Relaxed point defects in K3Nb2S11 (C2/c)

Each is one defect in a periodic cell, named by the atoms that it adds and removes. Nearby atoms may have rearranged, and its site needn't be the most stable one. Unless it was free, the lattice is the bulk crystal's, which may come from another functional.

P in place of one S atom (K24Nb16PS87, charge -1), relaxed in r2SCAN+rVV10:
128
Lattice="-2.2675 7.8153 11.9014 -2.2675 -7.8153 11.9014 17.7981 3.9076 0.0257" pbc="T T T"
S 15.861 3.765 1.8
K 13.234 1.764 2.075
S 10.008 2.065 2.8
K 6.782 2.701 3.122
S 3.227 2.54 3.159
S 0.767 -0.107 4.078
S 4.207 1.066 4.246
S 12.652 3.59 4.826
K 15.748 5.311 4.875
Nb 1.955 1.575 5.038
Nb 10.516 2.228 4.971
S 15.092 1.523 5.058
S 0.365 3.516 5.085
S 10.955 4.663 5.319
S 12.062 0.343 5.351
S 8.325 2.823 5.948
S 5.385 3.902 5.942
S 10.103 0.042 5.984
S 7.208 1.047 5.972
S 4.622 -0.741 6.599
S 3.437 3.567 6.569
S 15.173 0.451 6.832
S 0.459 2.407 6.843
Nb 13.596 2.347 6.861
K -0.098 -1.313 7.017
Nb 4.984 1.685 6.972
P 2.868 0.328 7.1
S 11.352 2.805 7.727
S 14.741 4.054 7.774
K 12.115 -1.75 8.004
K 12.119 6.052 8.005
S 8.894 -2.07 8.738
S 12.4 1.34 8.741
S 8.888 5.765 8.747
K 8.658 1.208 8.83
K 5.687 -2.646 8.98
K 5.693 5.085 9.002
S 5.547 1.881 9.146
S 1.997 -2.576 9.155
S 2.016 5.244 9.158
K 2.315 2.123 9.81
S -0.357 0.118 10.128
S 3.029 -1.096 10.155
S 3.05 6.721 10.168
S 11.516 -3.586 10.766
K 14.594 2.497 10.832
S 11.521 4.23 10.771
K 14.586 10.327 10.836
Nb 9.387 -2.229 10.909
Nb 9.39 5.587 10.914
Nb 0.808 -1.583 11.034
S 13.943 -1.503 11.008
S -0.752 4.332 11.049
Nb 0.811 6.245 11.029
S 13.949 6.311 11.011
S -0.753 -3.498 11.067
S 9.824 -4.665 11.259
S 10.925 -0.346 11.294
S 9.825 3.152 11.255
S 10.929 7.47 11.303
S 4.28 -3.862 11.885
S 7.181 -2.839 11.875
S 6.075 -1.064 11.923
S 8.973 -0.044 11.927
S 4.271 3.948 11.879
S 7.188 4.974 11.886
S 6.077 6.745 11.93
S 8.978 7.771 11.938
S 2.336 -3.559 12.535
S 2.329 4.252 12.53
S 3.429 0.757 12.559
S 3.442 8.563 12.581
S -0.693 -2.418 12.838
Nb 12.447 -2.34 12.805
S 14.009 -0.431 12.782
S -0.691 5.408 12.823
Nb 12.454 5.476 12.81
S 14.015 7.388 12.783
Nb 3.869 -1.677 12.906
Nb 3.872 6.126 12.918
K -1.286 -6.397 13.037
K -1.281 1.418 12.99
S 1.741 -0.323 13.066
S 1.75 7.485 13.073
S 10.206 -2.811 13.67
S 13.613 3.775 13.718
S 10.213 5.003 13.671
K 10.984 1.755 13.956
S 11.249 -1.344 14.689
S 7.75 2.055 14.694
S 11.252 6.474 14.687
K 7.549 -1.218 14.797
K 7.545 6.626 14.808
K 4.554 2.691 14.963
S 4.383 -1.834 15.073
S 0.889 2.585 15.112
S 4.393 5.937 15.078
K 1.122 -2.205 15.837
K 1.117 5.722 15.896
S -1.489 -0.118 16.049
S 1.909 1.09 16.115
S 10.383 3.586 16.721
K 13.445 5.325 16.793
Nb 8.252 2.229 16.863
S 12.802 1.5 16.96
Nb -0.328 1.575 16.974
S -1.881 3.493 17.011
S 9.79 0.348 17.248
S 8.688 4.664 17.208
S 6.045 2.834 17.833
S 3.141 3.84 17.838
S 7.84 0.046 17.885
S 4.942 1.057 17.886
S 2.286 -0.764 18.517
S 1.199 3.55 18.489
S 12.866 0.423 18.729
Nb 11.316 2.34 18.761
S -1.825 2.402 18.774
K -2.41 -1.467 18.919
Nb 2.73 1.668 18.866
S 0.597 0.319 19.012
S 9.075 2.815 19.621
S 12.482 4.037 19.669
S 10.111 1.343 20.639
K 6.414 1.215 20.754
S 3.249 1.855 21.031
K 0.013 2.146 21.778
S -2.614 0.132 22.015

P in place of one S atom (K24Nb16PS87, charge +1), relaxed in r2SCAN+rVV10:
128
Lattice="-2.2675 7.8153 11.9014 -2.2675 -7.8153 11.9014 17.7981 3.9076 0.0257" pbc="T T T"
S 15.879 3.775 1.856
K 13.251 1.749 2.06
S 9.967 2.055 2.824
K 6.834 2.749 3.055
S 3.16 2.571 3.229
S 4.226 1.127 4.215
S 0.883 -0.1 4.27
S 12.626 3.583 4.829
K 15.717 5.311 4.899
Nb 10.514 2.215 4.979
S 15.05 1.489 5.07
S 0.374 3.491 5.126
Nb 2.01 1.645 5.178
S 12.059 0.346 5.347
S 10.929 4.651 5.326
S 7.164 1.069 5.938
S 5.367 3.91 5.89
S 10.124 0.026 6.003
S 8.298 2.798 6.023
S 4.64 -0.76 6.617
S 3.443 3.605 6.575
S 15.12 0.415 6.842
Nb 4.956 1.704 6.922
Nb 13.562 2.331 6.868
S 0.457 2.466 6.926
K -0.211 -1.424 7.03
P 2.901 0.148 7.198
S 11.314 2.812 7.723
S 14.718 4.03 7.785
K 12.149 -1.767 8.011
K 12.118 6.064 8.016
S 8.903 -2.058 8.748
S 12.343 1.338 8.738
S 8.879 5.745 8.754
K 8.642 1.195 8.896
K 5.753 -2.757 8.971
K 5.701 5.131 9.028
S 1.975 -2.615 9.118
S 5.442 1.873 9.105
S 2.026 5.28 9.149
K 2.221 2.219 9.889
S 3.047 -1.113 10.01
S -0.326 0.123 10.066
S 3.054 6.746 10.179
S 11.525 -3.593 10.784
K 14.552 2.496 10.836
S 11.514 4.227 10.772
K 14.565 10.303 10.847
Nb 9.406 -2.226 10.915
Nb 9.387 5.585 10.922
S -0.755 -3.481 11.043
Nb 0.805 -1.579 10.988
S 13.945 -1.503 11.039
S -0.74 4.333 11.045
Nb 0.811 6.255 11.031
S 13.942 6.319 11.013
S 9.822 -4.661 11.261
S 10.942 -0.355 11.316
S 9.821 3.151 11.268
S 10.925 7.464 11.3
S 4.273 -3.844 11.89
S 7.171 -2.826 11.873
S 6.066 -1.066 11.903
S 8.992 -0.046 11.944
S 4.283 3.971 11.904
S 7.175 4.981 11.899
S 8.979 7.771 11.942
S 6.078 6.756 11.955
S 2.324 -3.533 12.524
S 3.447 0.765 12.506
S 2.333 4.269 12.542
S 3.432 8.585 12.591
S -0.685 -2.383 12.801
Nb 12.451 -2.346 12.833
S 14.01 -0.43 12.814
S -0.679 5.397 12.823
Nb 12.448 5.477 12.811
S 14.004 7.393 12.786
Nb 3.869 -1.659 12.913
Nb 3.869 6.149 12.931
K -1.313 -6.431 13.034
S 1.754 -0.305 13.009
K -1.317 1.414 12.983
S 1.738 7.505 13.076
S 10.199 -2.827 13.672
S 13.609 3.779 13.72
S 10.207 4.994 13.67
K 11.001 1.758 13.97
S 11.224 -1.356 14.699
S 7.746 2.066 14.699
S 11.238 6.469 14.687
K 7.582 -1.181 14.814
K 7.559 6.594 14.812
K 4.561 2.705 14.954
S 4.397 -1.81 15.067
S 0.885 2.556 15.086
S 4.372 5.977 15.099
K 1.11 -2.117 15.799
K 1.122 5.641 15.828
S -1.491 -0.127 16.053
S 1.913 1.081 16.104
S 10.385 3.584 16.728
K 13.43 5.311 16.785
Nb 8.259 2.226 16.866
S 12.807 1.487 16.975
Nb -0.331 1.57 16.963
S -1.885 3.487 16.989
S 8.69 4.659 17.217
S 9.795 0.348 17.252
S 6.042 2.826 17.843
S 3.147 3.838 17.825
S 7.846 0.042 17.887
S 4.942 1.058 17.884
S 2.285 -0.762 18.515
S 1.199 3.552 18.476
S 12.864 0.416 18.751
Nb 11.313 2.335 18.771
S -1.819 2.414 18.763
Nb 2.729 1.667 18.86
K -2.451 -1.411 18.953
S 0.596 0.321 19.005
S 9.068 2.819 19.622
S 12.475 4.03 19.683
S 10.095 1.345 20.643
K 6.435 1.182 20.764
S 3.248 1.834 21.027
K 0.005 2.121 21.774
S -2.623 0.137 22.027

P in place of one S atom (K24Nb16PS87, atomic moments summing to 0.6 μB), loosely relaxed in r2SCAN+rVV10:
128
Lattice="-2.2675 7.8153 11.9014 -2.2675 -7.8153 11.9014 17.7981 3.9076 0.0257" pbc="T T T"
S 15.873 3.769 1.821
K 13.258 1.753 2.05
S 9.999 2.051 2.8
K 6.824 2.747 3.06
S 3.217 2.56 3.179
S 0.865 -0.111 4.134
S 4.258 1.118 4.213
S 12.641 3.591 4.818
K 15.736 5.292 4.861
Nb 10.531 2.213 4.96
S 15.081 1.532 5.058
Nb 2.003 1.599 5.078
S 0.383 3.477 5.054
S 12.083 0.35 5.341
S 10.937 4.652 5.308
S 5.385 3.912 5.938
S 10.14 0.029 5.982
S 7.198 1.044 5.97
S 8.309 2.794 5.963
S 4.646 -0.748 6.611
S 3.44 3.574 6.573
S 15.165 0.46 6.832
S 0.462 2.415 6.837
Nb 13.586 2.356 6.86
K -0.14 -1.346 7.023
Nb 4.993 1.706 6.967
P 2.918 0.255 7.139
S 11.332 2.81 7.713
S 14.728 4.062 7.775
K 12.132 -1.768 8.013
K 12.11 6.063 8.006
S 8.893 -2.06 8.738
S 12.375 1.342 8.727
S 8.886 5.748 8.745
K 8.678 1.194 8.88
K 5.717 -2.716 8.99
K 5.704 5.118 9.021
S 1.986 -2.593 9.142
S 5.525 1.882 9.138
S 2.018 5.255 9.151
K 2.278 2.164 9.847
S 3.034 -1.102 10.106
S -0.351 0.127 10.1
S 3.053 6.726 10.169
S 11.513 -3.592 10.771
K 14.571 2.501 10.834
S 11.519 4.226 10.769
K 14.577 10.317 10.833
Nb 9.388 -2.23 10.909
Nb 9.39 5.582 10.915
Nb 0.799 -1.575 11.013
S 13.941 -1.508 11.016
S -0.746 4.334 11.05
Nb 0.812 6.248 11.028
S 13.944 6.314 11.011
S -0.756 -3.488 11.059
S 9.815 -4.665 11.255
S 10.928 -0.352 11.299
S 9.826 3.148 11.262
S 10.926 7.465 11.297
S 4.276 -3.851 11.882
S 7.173 -2.834 11.875
S 6.071 -1.061 11.914
S 8.978 -0.047 11.934
S 4.277 3.951 11.886
S 7.185 4.97 11.89
S 6.079 6.743 11.934
S 8.977 7.768 11.935
S 2.33 -3.543 12.526
S 3.431 0.762 12.54
S 2.333 4.256 12.534
S 3.445 8.569 12.58
S -0.687 -2.402 12.825
Nb 12.445 -2.346 12.813
S 14.006 -0.433 12.789
S -0.685 5.408 12.824
Nb 12.452 5.474 12.81
S 14.008 7.389 12.784
Nb 3.87 -1.665 12.904
Nb 3.875 6.132 12.916
K -1.299 -6.41 13.014
S 1.742 -0.316 13.044
K -1.298 1.418 12.989
S 1.75 7.492 13.071
S 10.2 -2.821 13.666
S 13.612 3.775 13.719
S 10.211 4.996 13.668
K 10.99 1.755 13.964
S 11.235 -1.351 14.687
S 7.75 2.061 14.694
S 11.244 6.47 14.685
K 7.559 -1.193 14.799
K 7.555 6.595 14.796
K 4.562 2.688 14.965
S 4.383 -1.826 15.069
S 0.888 2.568 15.101
S 4.389 5.949 15.081
K 1.118 -2.156 15.829
K 1.152 5.667 15.849
S -1.488 -0.123 16.053
S 1.912 1.085 16.114
S 10.383 3.582 16.723
K 13.441 5.315 16.786
Nb 8.253 2.226 16.864
S 12.807 1.493 16.959
Nb -0.328 1.573 16.971
S -1.88 3.491 17.002
S 9.79 0.345 17.246
S 8.689 4.659 17.212
S 6.044 2.83 17.838
S 3.15 3.84 17.836
S 7.84 0.041 17.883
S 4.941 1.054 17.887
S 2.285 -0.763 18.522
S 1.203 3.553 18.485
S 12.87 0.414 18.73
Nb 11.318 2.334 18.762
S -1.821 2.409 18.77
K -2.429 -1.44 18.928
Nb 2.734 1.667 18.864
S 0.598 0.323 19.013
S 9.075 2.814 19.618
S 12.483 4.031 19.67
S 10.108 1.342 20.638
K 6.422 1.198 20.75
S 3.246 1.84 21.033
K 0.012 2.134 21.774
S -2.614 0.132 22.016
